Relaxed structures: P6/mmm TaB2(0001) on F-43m InP(111)B

7 cells of TaB2(0001) on 4 of InP(111)B, with [1-540] along [10-1]; the film is strained by +2.1% and +2.1% in the plane and −1.2% along its normal. The learned potential PET-MAD placed the film on the substrate, for up to three pairs of terminations. DFT then relaxed up to 6 Å on each side of the interface, with the rest of the substrate held and the rest of the film rigid, and the same atoms of each slab alone.

The interface (56 B, 28 In, 28 P and 28 Ta atoms), relaxed in r2SCAN+rVV10:
140
Lattice="8.3241 0 0 -4.162 7.2089 0 0 0 50.4" pbc="T T F"
P -2.079 6.01 7.281
In -2.077 3.839 8.849
In -3.952 7.098 8.855
In -0.203 7.091 8.856
P 6.247 1.202 9.439
In 2.088 3.614 9.74
P 2.087 1.191 10.03
P -0.014 4.817 10.03
P 4.189 4.822 10.031
In 6.242 1.203 12.219
In 2.081 1.203 12.555
In 0.002 4.806 12.555
In 4.161 4.806 12.556
P 0 2.403 13.315
P 4.162 2.403 13.315
P -2.081 6.007 13.315
P 2.081 6.007 13.315
In 0 2.403 15.864
In 4.162 2.403 15.864
In -2.081 6.007 15.864
In 2.081 6.007 15.864
P 0 0 16.714
P 4.162 0 16.714
P -2.081 3.604 16.714
P 2.081 3.604 16.714
In 0 0 19.262
In 4.162 0 19.262
In -2.081 3.604 19.262
In 2.081 3.604 19.262
P 2.081 1.202 20.112
P 6.243 1.202 20.112
P 0 4.806 20.112
P 4.162 4.806 20.112
In 2.081 1.202 22.661
In 6.243 1.202 22.661
In 0 4.806 22.661
In 4.162 4.806 22.661
P 0 2.403 23.51
P 4.162 2.403 23.51
P -2.081 6.007 23.51
P 2.081 6.007 23.51
In -0.043 2.392 26.033
In -2.053 5.973 26.028
In 4.069 2.429 26.14
In 2.097 6.011 26.063
P 6.213 3.588 26.945
P -4.098 7.196 26.891
P 0.005 7.195 26.871
P 1.949 3.638 26.955
In 0.106 6.685 29.345
In 1.141 3.791 29.396
In -3.601 7.181 29.378
In -1.877 3.651 29.466
P 6.467 0.912 29.982
P 2.889 1.657 30.034
P 3.705 4.718 30.049
Ta 4.742 1.22 31.814
Ta -0.616 2.262 31.815
Ta 0.004 5.316 31.81
Ta 3.026 6.419 31.821
Ta 1.841 0.243 31.874
Ta 2.462 3.324 31.862
Ta 5.34 4.367 31.93
B 1.206 6.742 33.333
B 0.012 0.571 33.369
B 6.562 0.919 33.393
B 2.978 1.592 33.41
B 1.197 1.936 33.355
B 5.973 2.618 33.356
B 4.189 2.953 33.385
B 0.623 3.665 33.358
B -1.151 3.98 33.372
B 3.587 4.687 33.43
B 1.803 5.045 33.355
B -1.748 5.709 33.374
B 4.765 6.054 33.382
B -0.557 7.068 33.364
Ta 1.792 0.212 35.028
Ta 4.77 1.247 35.025
Ta -0.565 2.281 35.035
Ta 2.385 3.308 35.031
Ta 5.382 4.331 35.03
Ta 0.028 5.375 35.027
Ta 2.985 6.406 35.026
B 0.019 0.562 36.643
B 6.559 0.905 36.643
B 2.992 1.592 36.643
B 1.208 1.935 36.643
B 5.965 2.622 36.643
B 4.181 2.965 36.643
B 0.614 3.652 36.643
B -1.17 3.995 36.643
B 3.586 4.681 36.643
B 1.803 5.025 36.643
B -1.765 5.711 36.643
B 4.776 6.054 36.643
B 1.208 6.741 36.643
B -0.576 7.084 36.643
Ta 1.803 0.219 38.278
Ta 4.776 1.249 38.278
Ta -0.576 2.278 38.278
Ta 2.397 3.308 38.278
Ta 5.37 4.338 38.278
Ta 0.019 5.368 38.278
Ta 2.992 6.398 38.278
B 0.018 0.561 39.895
B 6.559 0.905 39.894
B 2.991 1.591 39.895
B 1.208 1.935 39.894
B 5.964 2.621 39.895
B 4.181 2.964 39.894
B 0.612 3.651 39.895
B -1.171 3.994 39.894
B 3.585 4.681 39.895
B 1.802 5.024 39.894
B -1.766 5.711 39.895
B 4.775 6.054 39.894
B 1.207 6.74 39.895
B -0.576 7.084 39.894
Ta 1.803 0.215 41.505
Ta 4.775 1.245 41.505
Ta -0.576 2.275 41.505
Ta 2.397 3.305 41.505
Ta 5.37 4.335 41.505
Ta 0.019 5.365 41.505
Ta 2.992 6.394 41.505
B 0.019 0.559 43.106
B 6.561 0.904 43.106
B 2.992 1.589 43.106
B 1.21 1.934 43.106
B 5.965 2.619 43.106
B 4.183 2.964 43.106
B 0.614 3.648 43.106
B -1.169 3.994 43.106
B 3.587 4.678 43.106
B 1.804 5.024 43.106
B -1.764 5.708 43.106
B 4.777 6.053 43.106
B 1.209 6.738 43.106
B -0.574 7.083 43.106

The strained slab of P6/mmm TaB2(0001) alone (56 B and 28 Ta atoms), relaxed in r2SCAN+rVV10:
84
Lattice="8.3241 0 0 -4.162 7.2089 0 0 0 25.6" pbc="T T F"
Ta 1.795 0.198 7.229
Ta 4.768 1.228 7.229
Ta -0.583 2.258 7.229
Ta 2.39 3.288 7.229
Ta 5.363 4.318 7.229
Ta 0.011 5.348 7.229
Ta 2.984 6.377 7.229
B 0.008 0.542 8.702
B 6.555 0.884 8.702
B 2.981 1.572 8.702
B 1.204 1.914 8.702
B 5.954 2.602 8.702
B 4.177 2.944 8.702
B 0.603 3.632 8.702
B -1.174 3.974 8.702
B 3.575 4.662 8.702
B 1.799 5.003 8.702
B -1.776 5.691 8.702
B 4.772 6.033 8.702
B 1.197 6.721 8.702
B -0.58 7.063 8.702
Ta 1.795 0.198 10.364
Ta 4.768 1.228 10.364
Ta -0.583 2.258 10.364
Ta 2.39 3.288 10.364
Ta 5.363 4.317 10.364
Ta 0.012 5.347 10.364
Ta 2.984 6.377 10.364
B 0.012 0.541 11.984
B 6.552 0.885 11.984
B 2.985 1.571 11.984
B 1.201 1.915 11.984
B 5.957 2.601 11.984
B 4.174 2.945 11.984
B 0.606 3.631 11.984
B -1.177 3.974 11.984
B 3.579 4.661 11.984
B 1.795 5.004 11.984
B -1.772 5.691 11.984
B 4.768 6.034 11.984
B 1.201 6.721 11.984
B -0.583 7.064 11.984
Ta 1.795 0.198 13.619
Ta 4.768 1.228 13.619
Ta -0.583 2.258 13.619
Ta 2.39 3.288 13.619
Ta 5.363 4.318 13.619
Ta 0.012 5.347 13.619
Ta 2.985 6.377 13.619
B 0.011 0.541 15.235
B 6.552 0.884 15.235
B 2.983 1.571 15.235
B 1.2 1.914 15.235
B 5.956 2.601 15.235
B 4.173 2.944 15.235
B 0.605 3.63 15.235
B -1.178 3.974 15.235
B 3.578 4.66 15.235
B 1.795 5.003 15.235
B -1.773 5.69 15.235
B 4.768 6.033 15.235
B 1.2 6.72 15.235
B -0.583 7.063 15.235
Ta 1.795 0.195 16.846
Ta 4.768 1.225 16.846
Ta -0.583 2.255 16.846
Ta 2.39 3.284 16.846
Ta 5.363 4.314 16.846
Ta 0.011 5.344 16.846
Ta 2.984 6.374 16.846
B 0.012 0.538 18.446
B 6.554 0.884 18.447
B 2.985 1.568 18.446
B 1.202 1.914 18.447
B 5.958 2.598 18.446
B 4.175 2.943 18.447
B 0.607 3.628 18.446
B -1.176 3.973 18.447
B 3.58 4.658 18.446
B 1.797 5.003 18.447
B -1.772 5.688 18.446
B 4.77 6.033 18.447
B 1.201 6.717 18.446
B -0.581 7.063 18.447
